Relaxed structures from a DFT study of thiophene adsorbed on α-cristobalite SiO2(101) with 4.9 single silanols per nm²

They can include metastable forms and reference structures, such as a clean host or a free molecule. Learned potentials proposed many of the starting structures, and made any amorphous part.

A slab (C4H20O64SSi32), relaxed in r2SCAN+rVV10 with the first 40 atoms held:
121
Lattice="12.8567 0 0 -2.0524 12.6918 0 0 0 29" pbc="T T F"
H 7.08 2.814 5
H 3.353 5.987 5
H -0.375 9.16 5
H 8.755 12.333 5
H 1.73 0.184 5.474
H 10.859 3.357 5.474
H 7.132 6.53 5.474
H 3.405 9.703 5.474
O 5.86 1.102 6.332
O 2.133 4.275 6.332
O 11.262 7.448 6.332
O 7.535 10.621 6.332
Si 6.589 2.542 6.355
Si 2.862 5.715 6.355
Si -0.866 8.888 6.355
Si 8.264 12.061 6.355
Si 2.254 0.294 6.843
O 9.267 0.518 6.773
Si 11.383 3.467 6.843
O 5.539 3.691 6.773
Si 7.656 6.64 6.843
O 1.812 6.864 6.773
Si 3.929 9.813 6.843
O 10.941 10.037 6.773
O 0 2.816 6.898
O 9.129 5.989 6.898
O 5.402 9.162 6.898
O 1.675 12.335 6.898
Si 5.232 0.017 7.345
O 2.383 1.84 7.29
Si 1.505 3.19 7.345
O 11.512 5.013 7.29
Si 10.634 6.363 7.345
O 7.785 8.186 7.29
Si 6.907 9.536 7.345
O 4.058 11.358 7.29
O 7.806 2.577 7.414
O 4.078 5.75 7.414
O 0.351 8.923 7.414
O 9.48 12.096 7.414
Si 9.108 1.721 7.851
O 10.408 2.678 7.862
Si 5.377 4.891 7.852
O 6.679 5.847 7.864
Si 1.65 8.066 7.851
O 2.953 9.02 7.865
Si 10.776 11.237 7.85
O -0.774 12.188 7.865
O 5.267 0.636 8.833
O 1.534 3.832 8.824
O 10.671 7.012 8.819
O 6.901 10.166 8.832
O 5.184 4.308 9.347
O 10.542 10.664 9.342
O 8.939 1.156 9.352
O 1.454 7.496 9.351
O 0.119 2.132 10.232
O 9.183 5.353 10.199
Si 9.983 6.759 10.249
Si 4.609 0.399 10.283
Si 0.875 3.564 10.266
O 5.454 8.541 10.307
Si 6.254 9.952 10.295
O 1.742 11.689 10.269
O 3.596 1.622 10.592
O -0.165 4.752 10.608
O 8.971 7.967 10.584
O 5.261 11.173 10.648
Si 9.419 1.39 10.883
Si 5.664 4.526 10.88
Si 1.919 7.697 10.889
Si 11.048 10.842 10.868
O -0.341 10.195 11.032
O 10.885 0.77 11.141
O 7.139 3.919 11.119
O 3.385 7.077 11.141
O 9.544 2.961 11.244
O 5.774 6.095 11.239
Si 8.68 4.318 11.349
O 2.027 9.258 11.294
O -1.667 12.4 11.27
O 5.753 0.412 11.421
Si 12.44 1.106 11.376
O 2.033 3.596 11.396
O 11.136 6.749 11.385
Si 4.93 7.462 11.4
O 7.439 9.952 11.395
Si 1.18 10.632 11.358
Si 3.36 2.734 11.744
Si -0.398 5.888 11.738
O 8.355 0.647 11.833
O 4.62 3.743 11.839
O 0.867 6.892 11.824
Si 8.743 9.071 11.75
O 10.022 10.06 11.845
Si 5.064 12.305 11.801
O -0.17 1.795 12.834
O 8.892 5.033 12.803
O 1.35 11.395 12.785
O 5.082 8.062 12.902
H 0.744 1.768 13.153
O 3.019 1.992 13.155
H 9.785 4.972 13.167
O -0.729 5.189 13.173
H 8.659 7.387 13.221
H 5.975 8.253 13.215
O 8.422 8.32 13.157
H 3.407 1.117 13.282
H -0.376 4.305 13.324
O 4.984 11.674 13.283
H 4.327 10.996 13.474
H 1.169 10.911 13.604
H 2.57 7.47 13.954
H 0.019 7.986 14.372
C 2.15 8.3 14.498
C 0.836 8.596 14.732
S 3.189 9.459 15.208
C 0.673 9.786 15.492
H -0.285 10.188 15.792
C 1.872 10.366 15.82
H 2.048 11.264 16.392

A slab (C4H20O64SSi32), relaxed in r2SCAN+rVV10 with the first 40 atoms held:
121
Lattice="12.8567 0 0 -2.0524 12.6918 0 0 0 29" pbc="T T F"
H 7.08 2.814 5
H 3.353 5.987 5
H -0.375 9.16 5
H 8.755 12.333 5
H 1.73 0.184 5.474
H 10.859 3.357 5.474
H 7.132 6.53 5.474
H 3.405 9.703 5.474
O 5.86 1.102 6.332
O 2.133 4.275 6.332
O 11.262 7.448 6.332
O 7.535 10.621 6.332
Si 6.589 2.542 6.355
Si 2.862 5.715 6.355
Si -0.866 8.888 6.355
Si 8.264 12.061 6.355
Si 2.254 0.294 6.843
O 9.267 0.518 6.773
Si 11.383 3.467 6.843
O 5.539 3.691 6.773
Si 7.656 6.64 6.843
O 1.812 6.864 6.773
Si 3.929 9.813 6.843
O 10.941 10.037 6.773
O 0 2.816 6.898
O 9.129 5.989 6.898
O 5.402 9.162 6.898
O 1.675 12.335 6.898
Si 5.232 0.017 7.345
O 2.383 1.84 7.29
Si 1.505 3.19 7.345
O 11.512 5.013 7.29
Si 10.634 6.363 7.345
O 7.785 8.186 7.29
Si 6.907 9.536 7.345
O 4.058 11.358 7.29
O 7.806 2.577 7.414
O 4.078 5.75 7.414
O 0.351 8.923 7.414
O 9.48 12.096 7.414
Si 1.646 8.065 7.848
Si 9.105 1.719 7.855
O 10.408 2.673 7.864
Si 5.376 4.894 7.855
O 6.682 5.845 7.865
O 2.953 9.015 7.866
Si 10.782 11.239 7.853
O -0.774 12.195 7.862
O 5.26 0.651 8.827
O 1.543 3.832 8.822
O 10.649 6.992 8.83
O 6.944 10.151 8.835
O 1.404 7.488 9.336
O 8.909 1.157 9.359
O 5.168 4.347 9.363
O 10.606 10.678 9.356
O 0.079 2.144 10.201
Si 0.859 3.562 10.25
O 9.195 5.325 10.25
O 1.786 11.639 10.234
Si 4.602 0.375 10.269
Si 9.985 6.743 10.276
O 5.487 8.486 10.257
Si 6.291 9.895 10.285
O 3.565 1.566 10.612
O -0.172 4.754 10.585
O 8.977 7.952 10.625
O 5.273 11.111 10.601
Si 9.38 1.353 10.898
Si 5.634 4.527 10.904
Si 1.914 7.661 10.86
Si 11.079 10.886 10.893
O 3.385 7.021 11.01
O 10.861 0.756 11.126
O 7.108 3.914 11.12
O -0.306 10.275 11.141
O 9.48 2.915 11.299
O 2.049 9.215 11.274
O -1.664 12.451 11.283
O 5.761 0.398 11.397
Si 12.406 1.133 11.36
O 2.012 3.569 11.388
Si 8.649 4.297 11.383
O 5.735 6.077 11.356
O 11.15 6.734 11.398
Si 4.898 7.462 11.367
O 7.441 9.903 11.418
Si 1.248 10.613 11.379
Si 3.331 2.698 11.744
Si -0.39 5.867 11.743
O 8.343 0.546 11.842
O 4.596 3.701 11.835
O 0.884 6.863 11.823
Si 8.787 9.074 11.788
O 10.023 10.114 11.832
Si 5.032 12.224 11.751
O -0.236 1.87 12.804
O 8.806 4.996 12.848
O 5.053 8.271 12.767
O 1.494 11.303 12.837
H 0.655 1.803 13.174
O 2.983 1.997 13.173
H -0.475 4.179 13.21
O -0.663 5.125 13.165
H 9.701 5.053 13.205
O 8.675 8.381 13.243
H 2.405 11.263 13.161
O 4.694 11.478 13.16
H 3.337 1.115 13.332
H 8.391 7.462 13.272
H 5.038 10.581 13.256
H 2.414 5.221 13.47
H 4.881 7.811 13.602
C 2.983 5.822 14.162
H 4.85 4.757 14.36
C 4.25 5.612 14.636
S 2.307 7.264 14.786
C 4.676 6.643 15.514
C 3.719 7.611 15.688
H 5.642 6.667 16.001
H 3.769 8.497 16.302

A slab (C4H20O64SSi32), relaxed in r2SCAN+rVV10 with the first 40 atoms held:
121
Lattice="12.8567 0 0 -2.0524 12.6918 0 0 0 29" pbc="T T F"
H 7.08 2.814 5
H 3.353 5.987 5
H -0.375 9.16 5
H 8.755 12.333 5
H 1.73 0.184 5.474
H 10.859 3.357 5.474
H 7.132 6.53 5.474
H 3.405 9.703 5.474
O 5.86 1.102 6.332
O 2.133 4.275 6.332
O 11.262 7.448 6.332
O 7.535 10.621 6.332
Si 6.589 2.542 6.355
Si 2.862 5.715 6.355
Si -0.866 8.888 6.355
Si 8.264 12.061 6.355
Si 2.254 0.294 6.843
O 9.267 0.518 6.773
Si 11.383 3.467 6.843
O 5.539 3.691 6.773
Si 7.656 6.64 6.843
O 1.812 6.864 6.773
Si 3.929 9.813 6.843
O 10.941 10.037 6.773
O 0 2.816 6.898
O 9.129 5.989 6.898
O 5.402 9.162 6.898
O 1.675 12.335 6.898
Si 5.232 0.017 7.345
O 2.383 1.84 7.29
Si 1.505 3.19 7.345
O 11.512 5.013 7.29
Si 10.634 6.363 7.345
O 7.785 8.186 7.29
Si 6.907 9.536 7.345
O 4.058 11.358 7.29
O 7.806 2.577 7.414
O 4.078 5.75 7.414
O 0.351 8.923 7.414
O 9.48 12.096 7.414
Si 9.105 1.717 7.852
O 10.406 2.674 7.864
Si 5.378 4.893 7.853
O 6.68 5.847 7.865
Si 1.647 8.064 7.851
O 2.954 9.015 7.865
Si 10.781 11.239 7.852
O -0.774 12.195 7.862
O 5.262 0.659 8.824
O 1.538 3.837 8.821
O 10.63 6.997 8.83
O 6.94 10.164 8.828
O 8.914 1.131 9.346
O 1.417 7.493 9.344
O 5.185 4.327 9.355
O 10.609 10.675 9.355
O 0.059 2.179 10.213
O 1.786 11.659 10.233
Si 4.599 0.397 10.265
Si 0.857 3.587 10.255
O 9.185 5.369 10.3
Si 9.981 6.782 10.29
O 5.476 8.516 10.257
Si 6.279 9.924 10.276
O 3.564 1.59 10.603
O -0.155 4.796 10.591
O 8.983 8.001 10.638
O 5.262 11.141 10.589
Si 9.391 1.352 10.879
Si 5.65 4.527 10.893
Si 1.92 7.676 10.871
Si 11.089 10.902 10.887
O 3.39 7.036 11.042
O 10.866 0.748 11.126
O 7.118 3.914 11.147
O -0.299 10.286 11.142
O 9.501 2.921 11.233
O 5.752 6.088 11.3
O 2.061 9.236 11.27
O -1.646 12.471 11.252
O 5.757 0.426 11.396
Si 12.408 1.143 11.359
O 2.014 3.584 11.388
Si 8.666 4.293 11.399
O 11.166 6.787 11.39
Si 4.913 7.468 11.356
O 7.428 9.944 11.409
Si 1.254 10.63 11.376
Si 3.332 2.719 11.742
Si 5.03 12.254 11.742
O 8.344 0.57 11.836
O 4.604 3.716 11.83
Si -0.387 5.906 11.75
O 0.892 6.895 11.846
Si 8.78 9.129 11.793
O 10.032 10.147 11.841
O -0.234 1.851 12.815
O 5.107 8.25 12.771
O 1.498 11.32 12.835
O 8.835 4.894 12.898
H 0.662 1.796 13.174
O 3.001 2.004 13.168
H -0.451 4.245 13.249
H 9.736 5.077 13.196
O -0.721 5.166 13.16
H 2.411 11.296 13.153
O 4.692 11.51 13.153
H 3.341 1.113 13.304
O 8.653 8.477 13.267
H 5.076 10.633 13.273
H 7.921 7.87 13.413
H 4.915 7.794 13.604
H 6.349 4.355 14.012
C 5.919 5.193 14.537
S 4.222 5.369 14.645
C 6.573 6.214 15.172
H 7.652 6.277 15.223
C 4.365 6.826 15.539
C 5.682 7.154 15.75
H 3.482 7.345 15.878
H 5.995 8.032 16.297

A slab (C4H20O64SSi32), relaxed in r2SCAN+rVV10 with the first 40 atoms held:
121
Lattice="12.8567 0 0 -2.0524 12.6918 0 0 0 29" pbc="T T F"
H 7.08 2.814 5
H 3.353 5.987 5
H -0.375 9.16 5
H 8.755 12.333 5
H 1.73 0.184 5.474
H 10.859 3.357 5.474
H 7.132 6.53 5.474
H 3.405 9.703 5.474
O 5.86 1.102 6.332
O 2.133 4.275 6.332
O 11.262 7.448 6.332
O 7.535 10.621 6.332
Si 6.589 2.542 6.355
Si 2.862 5.715 6.355
Si -0.866 8.888 6.355
Si 8.264 12.061 6.355
Si 2.254 0.294 6.843
O 9.267 0.518 6.773
Si 11.383 3.467 6.843
O 5.539 3.691 6.773
Si 7.656 6.64 6.843
O 1.812 6.864 6.773
Si 3.929 9.813 6.843
O 10.941 10.037 6.773
O 0 2.816 6.898
O 9.129 5.989 6.898
O 5.402 9.162 6.898
O 1.675 12.335 6.898
Si 5.232 0.017 7.345
O 2.383 1.84 7.29
Si 1.505 3.19 7.345
O 11.512 5.013 7.29
Si 10.634 6.363 7.345
O 7.785 8.186 7.29
Si 6.907 9.536 7.345
O 4.058 11.358 7.29
O 7.806 2.577 7.414
O 4.078 5.75 7.414
O 0.351 8.923 7.414
O 9.48 12.096 7.414
Si 5.373 4.892 7.848
Si 9.104 1.72 7.854
O 10.409 2.671 7.865
O 6.681 5.842 7.866
Si 1.653 8.066 7.852
O 2.954 9.022 7.862
Si 10.779 11.237 7.854
O -0.774 12.192 7.863
O 5.271 0.661 8.821
O 1.509 3.816 8.834
O 10.672 6.983 8.832
O 6.941 10.174 8.825
O 5.132 4.32 9.339
O 8.892 1.165 9.357
O 1.483 7.503 9.356
O 10.586 10.663 9.352
O 5.538 8.452 10.224
O 1.753 11.671 10.201
Si 4.594 0.392 10.254
O 0.083 2.162 10.294
Si 0.868 3.58 10.295
O 9.252 5.294 10.257
Si 10.026 6.719 10.283
Si 6.286 9.888 10.265
O 3.575 1.591 10.598
O 8.994 7.921 10.607
O 5.236 11.066 10.612
O -0.135 4.793 10.652
Si 9.374 1.336 10.893
Si 5.653 4.486 10.86
Si 1.968 7.718 10.888
Si 11.067 10.861 10.888
O 7.124 3.843 10.998
O 10.847 0.718 11.093
O 3.44 7.103 11.133
O -0.31 10.259 11.112
O 9.473 2.886 11.344
O 5.793 6.038 11.285
O 2.086 9.285 11.269
O -1.687 12.423 11.281
O 5.753 0.387 11.386
Si 12.381 1.106 11.396
O 2.052 3.583 11.398
Si 8.64 4.272 11.355
O 11.176 6.743 11.416
Si 4.994 7.438 11.373
O 7.445 9.916 11.393
Si 1.231 10.65 11.354
Si 8.767 9.049 11.747
Si 5.014 12.203 11.741
O 8.339 0.504 11.825
Si 3.357 2.704 11.757
O 4.638 3.694 11.841
Si -0.329 5.929 11.801
O 0.919 6.953 11.838
O 10.032 10.052 11.834
O 8.784 5.074 12.765
O 5.237 8.135 12.829
O 1.437 11.376 12.803
O 12.487 1.747 12.883
H 6.153 8.117 13.143
H 3.255 1.026 13.233
H 0.51 1.932 13.231
O 3.071 1.972 13.179
O 8.422 8.317 13.163
H 2.325 11.312 13.178
O 4.678 11.505 13.175
O -0.431 5.289 13.28
H 8.804 7.439 13.285
H 5.006 10.61 13.316
H 11.765 4.608 13.43
H 6.342 2.048 13.464
H 8.305 4.729 13.534
C 6.949 2.57 14.191
H 8.66 1.194 14.387
H 5.682 4.353 14.525
C 8.15 2.105 14.655
C 6.595 3.822 14.757
C 7.542 4.284 15.638
S 8.848 3.185 15.781
H 7.527 5.192 16.222
